Relaxed surfaces of WTaAu (P4/mmm)

Miller indices refer to the conventional cell with roughly a = 3.3 Å, c = 18.6 Å. A slab's termination, or an adsorbate's site, needn't be the most stable one. Unless it was free, the lattice is the bulk crystal's, which may come from another functional.

A (001) slab with H added as an adsorbate (Au16HTa16W16), relaxed in r2SCAN with the first 36 atoms held:
49
Lattice="6.5945 0 0 0 6.5945 0 0 0 31.9126" pbc="T T F"
Au 1.649 1.649 6.147
Au 4.946 1.649 6.147
Au 1.649 4.946 6.147
Au 4.946 4.946 6.147
Ta 0 0 7.75
Ta 3.297 0 7.75
Ta 0 3.297 7.75
Ta 3.297 3.297 7.75
W 1.649 1.649 9.269
W 4.946 1.649 9.269
W 1.649 4.946 9.269
W 4.946 4.946 9.269
W 0 0 10.822
W 3.297 0 10.822
W 0 3.297 10.822
W 3.297 3.297 10.822
W 1.649 1.649 12.375
W 4.946 1.649 12.375
W 1.649 4.946 12.375
W 4.946 4.946 12.375
Ta 0 0 13.903
Ta 3.297 0 13.903
Ta 0 3.297 13.903
Ta 3.297 3.297 13.903
Au 1.649 1.649 15.444
Au 4.946 1.649 15.444
Au 1.649 4.946 15.444
Au 4.946 4.946 15.444
Au 0 0 17.048
Au 3.297 0 17.048
Au 0 3.297 17.048
Au 3.297 3.297 17.048
Ta 1.649 1.649 18.605
Ta 4.946 1.649 18.605
Ta 1.649 4.946 18.605
Ta 4.946 4.946 18.605
W 0.006 0.004 20.136
W 3.295 0.005 20.11
W 0.005 3.292 20.136
W 3.294 3.293 20.11
Ta 4.886 1.649 21.618
Ta 1.709 4.946 21.626
Ta 4.911 4.945 21.638
Ta 1.699 1.646 21.705
Au 6.586 3.371 23.193
Au 6.584 6.519 23.194
Au 3.382 3.336 23.313
Au 3.38 6.557 23.313
H 0.739 1.647 23.66
